Relaxed surfaces of Al2Ti7O15 (C2/m)

Miller indices refer to the conventional cell with roughly a = 17.7 Å, b = 3.0 Å, c = 9.4 Å, beta = 98.7°. A slab's termination, or an adsorbate's site, needn't be the most stable one. Unless it was free, the lattice is the bulk crystal's, which may come from another functional.

A (001) slab (8 Al, 60 O and 28 Ti atoms, net moment 14 μB), relaxed in r2SCAN:
96
Lattice="5.9356 0 0 -1.4839 9.0292 0 0 0 33.374" pbc="T T F"
O 0.003 0.614 7.602
O 0.029 7.427 8.203
O 2.91 7.449 8.158
O -0.007 4.822 8.294
O 2.957 4.785 8.318
Ti 1.5 6.149 8.54
Ti 4.417 6.156 8.476
Ti 1.344 0.263 8.806
Ti 4.581 0.285 8.805
O 1.488 2.4 8.996
O 4.438 2.399 8.989
Al -0.004 3.311 9.231
Al 2.963 3.298 9.319
O 2.967 0.209 9.793
O -0.004 0.049 10.042
O 1.494 6.05 10.339
O 4.438 6.068 10.283
O -0.015 3.781 11.016
O 2.978 3.778 11.075
Ti -0.041 5.898 11.597
Ti 2.999 5.942 11.631
O 0.03 7.729 11.921
O 4.466 1.337 12.014
O 1.474 1.376 11.972
O 2.952 7.75 11.964
Ti 2.931 0.045 12.115
Ti 0.044 0.012 12.17
Ti 4.485 3.145 12.361
Ti 1.448 3.199 12.37
O 1.48 5.303 12.875
O 4.459 5.295 12.902
O -0.005 3.117 13.711
O 2.973 3.088 13.669
O 1.479 8.935 14.006
O 4.457 8.915 14.037
Al 1.481 5.788 14.608
Al 4.457 5.808 14.628
O 0.007 6.691 14.864
O 2.964 6.681 14.852
Ti 2.957 8.712 15.332
Ti 0.01 8.754 15.353
Ti 3.012 2.892 15.525
Ti -0.04 2.9 15.583
O 1.487 1.64 15.691
O 4.453 1.586 15.723
O 1.496 4.373 15.711
O 4.443 4.396 15.725
O 1.48 8.329 16.69
O 4.455 8.326 16.684
O 2.977 3.23 17.649
O -0.012 3.253 17.663
O -0.003 5.986 17.683
O 2.967 6.04 17.651
Ti 1.524 4.726 17.792
Ti 4.407 4.734 17.849
Ti -0.01 7.901 18.021
Ti 2.979 7.943 18.042
O 1.477 0.934 18.51
O 4.456 0.944 18.522
Al 2.962 1.818 18.746
Al 0.003 1.838 18.766
O 1.479 7.74 19.337
O 4.456 7.72 19.368
O 1.489 4.509 19.663
O 4.446 4.537 19.705
O 0.004 2.323 20.499
O 2.961 2.331 20.472
Ti 0.035 4.427 21.004
Ti 2.934 4.481 21.013
Ti 1.44 7.614 21.204
Ti 4.488 7.581 21.259
O 0.01 6.25 21.402
O 2.954 6.289 21.36
O 2.983 8.905 21.41
O -0.03 8.926 21.453
Ti 4.421 1.684 21.743
Ti 1.525 1.727 21.777
O 4.441 3.848 22.299
O 1.499 3.845 22.358
O -0.01 1.575 23.036
O 2.982 1.558 23.091
O 1.488 7.577 23.332
O 4.452 7.417 23.581
Al 1.488 4.315 24.143
Al 4.457 4.328 24.055
O -0.004 5.225 24.378
O 2.981 5.227 24.385
Ti 2.838 7.341 24.569
Ti 0.14 7.363 24.568
Ti -0.016 1.477 24.834
Ti 3.003 1.469 24.898
O 1.491 2.803 25.08
O 4.463 2.841 25.056
O 1.455 0.199 25.171
O 4.51 0.177 25.216
O 1.481 7.012 25.772

A (001) slab (4 Al, 30 O and 14 Ti atoms, net moment 7.2 μB), relaxed in r2SCAN with the first 24 atoms held:
48
Lattice="2.9678 0 0 -1.4839 9.0292 0 0 0 32.4157" pbc="T T F"
Ti 0 5.887 11.582
O 0 7.694 11.944
Ti 0 0 12.019
O 1.484 1.335 12.093
Ti 1.484 3.142 12.455
O 1.484 5.287 12.879
O 0 3.128 13.754
O 1.484 8.878 14.005
Al 1.484 5.783 14.603
O 0 6.661 14.864
Ti 0 8.704 15.296
Ti 0 2.866 15.608
O 1.484 1.583 15.696
O 1.484 4.382 15.729
O 1.484 8.328 16.687
O 0 3.244 17.645
O 0 6.043 17.678
Ti 1.484 4.76 17.766
Ti 0 7.951 18.078
O 1.484 0.965 18.51
Al 0 1.843 18.771
O 1.484 7.777 19.369
O 1.484 4.498 19.62
O 0 2.339 20.495
O -0.003 0.541 7.634
O -0.002 7.284 8.245
O -0.001 4.735 8.364
Ti 1.483 6.091 8.49
Ti 1.475 0.328 8.683
O 1.482 2.365 9.112
Al -0.001 3.25 9.365
O 0.003 0.089 10.102
O 1.484 5.993 10.297
O 0 3.745 11.126
Ti -0.001 4.455 20.963
O -0.007 6.271 21.321
Ti 1.479 7.608 21.262
O -0.005 8.933 21.422
Ti 1.485 1.72 21.776
O 1.481 3.879 22.331
O 0.001 1.566 23.085
O 1.472 7.486 23.355
Al 1.481 4.331 24.105
O -0.003 5.259 24.436
Ti 0.048 7.384 24.474
Ti 0.003 1.471 24.885
O 1.486 2.83 25.078
O 1.488 0.127 25.251

A (100) slab (4 Al, 30 O and 14 Ti atoms, net moment 6.5 μB), relaxed in r2SCAN with the first 23 atoms held:
48
Lattice="2.9678 0 0 0 9.4419 0 0 0 31.9705" pbc="T T F"
O 1.484 3.401 12.248
O 1.484 6.276 12.441
O 1.484 9.318 13.028
O 0 1.986 14.214
Ti 1.484 3.29 14.195
Ti 0 0 14.36
O 0 4.721 14.36
Ti 1.484 6.152 14.525
O 0 7.455 14.506
O 1.484 0.124 15.692
O 1.484 3.166 16.279
O 1.484 6.041 16.472
Al 0 3.039 17.186
Ti 1.484 0.035 17.532
Ti 0 6.318 17.727
O 0 8.191 17.711
O 0 1.408 17.933
O 0 4.36 18.404
O 1.484 6.424 19.245
O 1.484 9.376 19.716
O 1.484 2.593 19.938
Ti 1.484 4.466 19.922
Ti 0 1.307 20.117
O 0 1.621 7.384
O 0 4.7 7.695
Al 1.484 1.688 8.178
O 1.484 6.94 8.507
Ti 1.484 4.955 8.696
Ti 0 8.145 8.794
O 1.484 0.055 9.078
O 1.484 3.023 9.475
O 0 5.133 10.29
O 0 8 10.792
Ti 0 3.151 10.954
O 0 1.274 11.056
Ti 1.484 0.005 11.18
Al 0 6.374 11.554
Al 1.484 7.759 20.397
O 0 4.765 21.212
O 0 7.595 21.329
O 0 1.207 21.942
Ti 0 4.632 23.057
O 1.484 3.388 23.316
Ti 0 7.46 23.274
Ti 1.484 1.337 23.457
O 1.484 6.021 23.532
O 1.484 8.672 23.521
O 0 1.365 24.511

A (201) slab (4 Al, 30 O and 14 Ti atoms, net moment 7 μB), relaxed in r2SCAN with the first 21 atoms held:
48
Lattice="2.9678 0 0 -1.4839 14.0006 0 0 0 28.2307" pbc="T T F"
Ti 1.484 2.428 11.687
O 1.484 6 11.687
O 1.484 10.638 12.058
O 0 1.437 12.533
Ti 0 7.014 12.477
O 0 13.056 12.966
O 1.484 3.662 13.372
O 1.484 8.063 13.578
Al 1.484 9.858 13.674
Ti 0 0 13.913
Al 0 4.143 14.152
O 0 5.937 14.248
O 0 10.338 14.454
O 1.484 0.945 14.859
Ti 1.484 6.987 15.348
O 1.484 12.564 15.292
O 0 3.363 15.767
O 0 8.001 16.138
Ti 0 11.572 16.138
Ti 1.484 2.05 16.333
O 1.484 5.555 16.555
O 1.484 11.111 7.385
Al 0 11.586 8.022
O 0 13.404 8.36
O 0 5.526 9.258
Ti 0 0.234 9.356
O 0 10.752 9.727
O 1.484 1.398 9.979
Ti 1.484 4.93 10.168
Ti 1.484 9.498 10.381
O 1.484 12.969 10.632
O 0 3.634 10.938
O 0 8.362 11.081
Ti 0 11.956 11.459
O 1.484 10.382 16.944
O 0 1.052 17.182
Ti 0 4.645 17.569
Ti 0 9.183 17.557
O 0 12.607 17.841
O 1.484 3.299 18.055
Ti 1.484 13.781 18.456
O 1.484 8.448 18.711
O 0 5.851 18.956
O 1.484 0.613 19.441
Al 1.484 2.44 19.763
Ti 1.484 6.997 19.882
O 0 2.882 20.418
O 0 7.362 20.891
